Relaxed structures: P63/mmc Ti2InN(0001) on R-3m KLuS2(0001)

7 cells of Ti2InN(0001) on 4 of KLuS2(0001), with [41-50] along [1-210]; the film is strained by −3.1% and −3.1% in the plane and +2.1% along its normal. The learned potential PET-MAD placed the film on the substrate, for up to three pairs of terminations. DFT then relaxed up to 6 Å on each side of the interface, with the rest of the substrate held and the rest of the film rigid, and the same atoms of each slab alone.

The interface (14 In, 12 K, 12 Lu, 14 N, 24 S and 28 Ti atoms), relaxed in r2SCAN+rVV10:
104
Lattice="-7.8564 0 0 3.9282 -6.8038 0 0 0 50.4" pbc="T T F"
K -1.984 -3.415 6.987
K -3.948 -0.014 6.987
S -3.934 -4.538 8.875
S 0.002 -4.534 8.857
S -5.898 -1.136 8.875
S -1.962 -1.132 8.857
Lu -1.985 -5.68 10.338
Lu 1.976 -5.664 10.313
Lu -3.949 -2.278 10.338
Lu 0.012 -2.262 10.313
S 0.007 -6.799 11.789
S -1.957 -3.397 11.789
S 1.955 -3.407 11.793
S -0.009 -0.005 11.793
K -3.928 -4.536 13.92
K 0 -4.536 13.92
K -5.892 -1.134 13.92
K -1.964 -1.134 13.92
S -1.964 -5.67 16.095
S 1.964 -5.67 16.095
S -3.928 -2.268 16.095
S 0 -2.268 16.095
Lu -1.964 -3.402 17.546
Lu 1.964 -3.402 17.546
Lu -3.928 0 17.546
Lu 0 0 17.546
S -3.928 -4.536 18.997
S 0 -4.536 18.997
S -5.892 -1.134 18.997
S -1.964 -1.134 18.997
K -1.964 -5.67 21.172
K 1.964 -5.67 21.172
K -3.928 -2.268 21.172
K 0 -2.268 21.172
S -3.919 -6.8 23.326
S -5.883 -3.398 23.326
S -1.971 -3.408 23.328
S -3.934 -0.005 23.328
Lu -3.944 -4.546 24.812
Lu 0.015 -4.528 24.787
Lu -5.907 -1.144 24.812
Lu -1.948 -1.127 24.787
S -1.962 -5.668 26.214
S 1.962 -5.672 26.209
S -3.924 -2.269 26.214
S 0 -2.269 26.208
K -1.953 -3.398 28.222
K -3.933 -0.007 28.213
Ti -1.993 -6.19 31.735
Ti 0.797 -5.225 31.745
Ti -4.24 -4.251 31.729
Ti -6.49 -2.31 31.718
Ti -0.887 -0.37 31.721
Ti -1.443 -3.28 31.777
Ti -3.68 -1.334 31.755
N -0.322 -6.52 32.884
N 2.491 -5.549 32.865
N -2.57 -4.585 32.884
N 0.254 -3.601 32.879
N -4.81 -2.634 32.869
N -2.002 -1.65 32.887
N -7.051 -0.688 32.858
Ti -3.69 -5.877 34.017
Ti -0.878 -4.899 34.024
Ti 1.931 -3.927 34.017
Ti -3.127 -2.959 34.024
Ti -0.312 -1.979 34.017
Ti -5.375 -1.016 34.019
Ti -2.56 -0.034 34.023
In -2 -6.195 36.439
In 0.806 -5.223 36.439
In -4.245 -4.251 36.439
In -1.439 -3.279 36.439
In -6.49 -2.307 36.439
In -3.684 -1.335 36.439
In -0.878 -0.363 36.439
Ti -3.684 -5.874 38.816
Ti -0.878 -4.902 38.816
Ti 1.928 -3.93 38.816
Ti -3.123 -2.958 38.816
Ti -0.317 -1.986 38.816
Ti -5.367 -1.014 38.816
Ti -2.561 -0.042 38.816
N -0.317 -6.52 39.974
N 2.489 -5.548 39.974
N -2.562 -4.576 39.974
N 0.244 -3.604 39.974
N -4.806 -2.633 39.974
N -2 -1.661 39.974
N -7.051 -0.689 39.974
Ti -1.999 -6.195 41.118
Ti 0.807 -5.223 41.118
Ti -4.244 -4.251 41.118
Ti -1.438 -3.279 41.118
Ti -6.488 -2.307 41.118
Ti -3.683 -1.335 41.118
Ti -0.877 -0.363 41.118
In -3.683 -5.865 43.596
In -0.877 -4.893 43.596
In 1.929 -3.921 43.596
In -3.122 -2.949 43.596
In -0.316 -1.977 43.596
In -5.367 -1.005 43.596
In -2.561 -0.033 43.596

The strained slab of P63/mmc Ti2InN(0001) alone (14 In, 14 N and 28 Ti atoms), relaxed in r2SCAN+rVV10:
56
Lattice="-7.8564 0 0 3.9282 -6.8038 0 0 0 25.6" pbc="T T F"
Ti -1.988 -6.194 6.862
Ti 0.818 -5.222 6.862
Ti -4.232 -4.25 6.862
Ti -1.426 -3.278 6.862
Ti -6.477 -2.306 6.862
Ti -3.671 -1.334 6.862
Ti -0.865 -0.362 6.861
N -0.304 -6.518 8.002
N 2.501 -5.546 8.002
N -2.549 -4.574 8.002
N 0.257 -3.602 8.002
N -4.794 -2.63 8.002
N -1.988 -1.658 8.002
N -7.038 -0.686 8.002
Ti -3.672 -5.869 9.146
Ti -0.866 -4.897 9.146
Ti 1.94 -3.926 9.146
Ti -3.111 -2.954 9.146
Ti -0.305 -1.982 9.146
Ti -5.355 -1.01 9.146
Ti -2.55 -0.038 9.146
In -1.987 -6.191 11.563
In 0.819 -5.219 11.563
In -4.231 -4.247 11.563
In -1.426 -3.275 11.563
In -6.476 -2.303 11.563
In -3.67 -1.331 11.563
In -0.865 -0.359 11.563
Ti -3.67 -5.87 13.94
Ti -0.865 -4.898 13.94
Ti 1.941 -3.926 13.94
Ti -3.109 -2.954 13.94
Ti -0.303 -1.982 13.94
Ti -5.354 -1.01 13.94
Ti -2.548 -0.038 13.94
N -0.303 -6.517 15.098
N 2.502 -5.545 15.098
N -2.548 -4.573 15.098
N 0.258 -3.601 15.098
N -4.793 -2.629 15.098
N -1.987 -1.657 15.098
N -7.037 -0.685 15.098
Ti -1.986 -6.191 16.243
Ti 0.82 -5.219 16.243
Ti -4.23 -4.247 16.243
Ti -1.425 -3.275 16.243
Ti -6.475 -2.303 16.243
Ti -3.669 -1.331 16.243
Ti -0.863 -0.359 16.243
In -3.67 -5.862 18.72
In -0.864 -4.889 18.72
In 1.942 -3.917 18.72
In -3.108 -2.946 18.72
In -0.303 -1.974 18.72
In -5.353 -1.002 18.72
In -2.547 -0.03 18.72

The interface (14 In, 12 K, 12 Lu, 14 N, 24 S and 28 Ti atoms), relaxed in r2SCAN+rVV10:
104
Lattice="-7.8564 0 0 3.9282 -6.8038 0 0 0 50.4" pbc="T T F"
K -1.984 -3.415 7.048
K -3.948 -0.014 7.048
S -3.934 -4.538 8.937
S 0.002 -4.534 8.918
S -5.898 -1.136 8.937
S -1.962 -1.132 8.918
Lu -1.985 -5.68 10.399
Lu 1.976 -5.664 10.375
Lu -3.949 -2.278 10.399
Lu 0.012 -2.262 10.375
S 0.007 -6.799 11.85
S -1.957 -3.397 11.85
S 1.955 -3.407 11.854
S -0.009 -0.005 11.854
K -3.928 -4.536 13.981
K 0 -4.536 13.981
K -5.892 -1.134 13.981
K -1.964 -1.134 13.981
S -1.964 -5.67 16.156
S 1.964 -5.67 16.156
S -3.928 -2.268 16.156
S 0 -2.268 16.156
Lu -1.964 -3.402 17.607
Lu 1.964 -3.402 17.607
Lu -3.928 0 17.607
Lu 0 0 17.607
S -3.928 -4.536 19.058
S 0 -4.536 19.058
S -5.892 -1.134 19.058
S -1.964 -1.134 19.058
K -1.964 -5.67 21.233
K 1.964 -5.67 21.233
K -3.928 -2.268 21.233
K 0 -2.268 21.233
S -3.917 -6.799 23.375
S -5.881 -3.397 23.376
S -1.966 -3.406 23.382
S -3.931 -0.004 23.383
Lu -3.942 -4.546 24.847
Lu 0.022 -4.524 24.829
Lu -5.907 -1.144 24.849
Lu -1.942 -1.123 24.828
S -1.964 -5.672 26.263
S 1.974 -5.666 26.261
S -3.929 -2.271 26.262
S 0.008 -2.264 26.263
K 0.022 -6.802 28.171
K -1.955 -3.399 28.176
In 2.067 -5.591 31.547
In -5.232 -2.666 31.539
In 0.372 -0.736 31.536
In -0.759 -6.551 31.624
In -2.999 -4.617 31.589
In -0.17 -3.653 31.569
In -2.426 -1.693 31.564
Ti -4.111 -5.916 34.02
Ti -1.309 -4.935 34.035
Ti 1.504 -3.969 34.019
Ti -3.554 -2.991 34.024
Ti -0.745 -2.025 34.021
Ti -5.799 -1.054 34.026
Ti -2.988 -0.079 34.026
N -2.43 -6.236 35.196
N 0.378 -5.262 35.194
N -4.673 -4.294 35.192
N -1.87 -3.316 35.196
N 0.937 -2.35 35.193
N -4.114 -1.374 35.195
N -1.306 -0.405 35.194
Ti -0.746 -6.56 36.341
Ti 2.061 -5.587 36.339
Ti -2.992 -4.616 36.341
Ti -0.184 -3.643 36.34
Ti -5.236 -2.673 36.34
Ti -2.43 -1.699 36.34
Ti 0.377 -0.728 36.34
In -4.115 -5.91 38.747
In -1.309 -4.938 38.747
In 1.497 -3.966 38.747
In -3.554 -2.994 38.747
In -0.748 -2.022 38.747
In -5.798 -1.05 38.747
In -2.992 -0.078 38.747
Ti -0.75 -6.564 41.132
Ti 2.056 -5.592 41.132
Ti -2.995 -4.62 41.132
Ti -0.189 -3.648 41.132
Ti -5.24 -2.676 41.132
Ti -2.434 -1.704 41.132
Ti 0.372 -0.732 41.132
N -2.433 -6.24 42.28
N 0.373 -5.268 42.28
N -4.678 -4.296 42.28
N -1.872 -3.324 42.28
N 0.934 -2.353 42.28
N -4.117 -1.381 42.28
N -1.311 -0.409 42.28
Ti -4.117 -5.923 43.432
Ti -1.311 -4.951 43.432
Ti 1.495 -3.979 43.432
Ti -3.555 -3.007 43.432
Ti -0.749 -2.035 43.432
Ti -5.8 -1.063 43.432
Ti -2.994 -0.091 43.432

The strained slab of P63/mmc Ti2InN(0001) alone (14 In, 14 N and 28 Ti atoms), relaxed in r2SCAN+rVV10:
56
Lattice="-7.8564 0 0 3.9282 -6.8038 0 0 0 25.6" pbc="T T F"
In -0.74 -6.557 6.857
In 2.066 -5.585 6.857
In -2.985 -4.614 6.857
In -0.179 -3.641 6.857
In -5.229 -2.669 6.857
In -2.423 -1.698 6.857
In 0.383 -0.726 6.857
Ti -4.109 -5.906 9.312
Ti -1.303 -4.934 9.312
Ti 1.503 -3.962 9.312
Ti -3.547 -2.99 9.312
Ti -0.741 -2.019 9.312
Ti -5.792 -1.047 9.312
Ti -2.986 -0.075 9.312
N -2.425 -6.23 10.485
N 0.381 -5.258 10.485
N -4.67 -4.286 10.485
N -1.864 -3.314 10.485
N 0.942 -2.342 10.485
N -4.109 -1.37 10.485
N -1.303 -0.398 10.485
Ti -0.742 -6.554 11.63
Ti 2.064 -5.582 11.63
Ti -2.986 -4.61 11.63
Ti -0.18 -3.638 11.63
Ti -5.231 -2.666 11.63
Ti -2.425 -1.694 11.63
Ti 0.381 -0.722 11.63
In -4.11 -5.902 14.037
In -1.304 -4.93 14.037
In 1.502 -3.958 14.037
In -3.549 -2.986 14.037
In -0.743 -2.014 14.037
In -5.794 -1.042 14.037
In -2.988 -0.07 14.037
Ti -0.746 -6.556 16.422
Ti 2.06 -5.585 16.422
Ti -2.99 -4.613 16.422
Ti -0.185 -3.641 16.422
Ti -5.235 -2.669 16.422
Ti -2.429 -1.697 16.422
Ti 0.377 -0.725 16.422
N -2.429 -6.233 17.57
N 0.377 -5.261 17.57
N -4.673 -4.289 17.57
N -1.867 -3.317 17.57
N 0.938 -2.345 17.57
N -4.112 -1.373 17.57
N -1.306 -0.401 17.57
Ti -4.112 -5.915 18.722
Ti -1.306 -4.943 18.722
Ti 1.5 -3.971 18.722
Ti -3.551 -2.999 18.722
Ti -0.745 -2.027 18.722
Ti -5.795 -1.055 18.722
Ti -2.99 -0.083 18.722
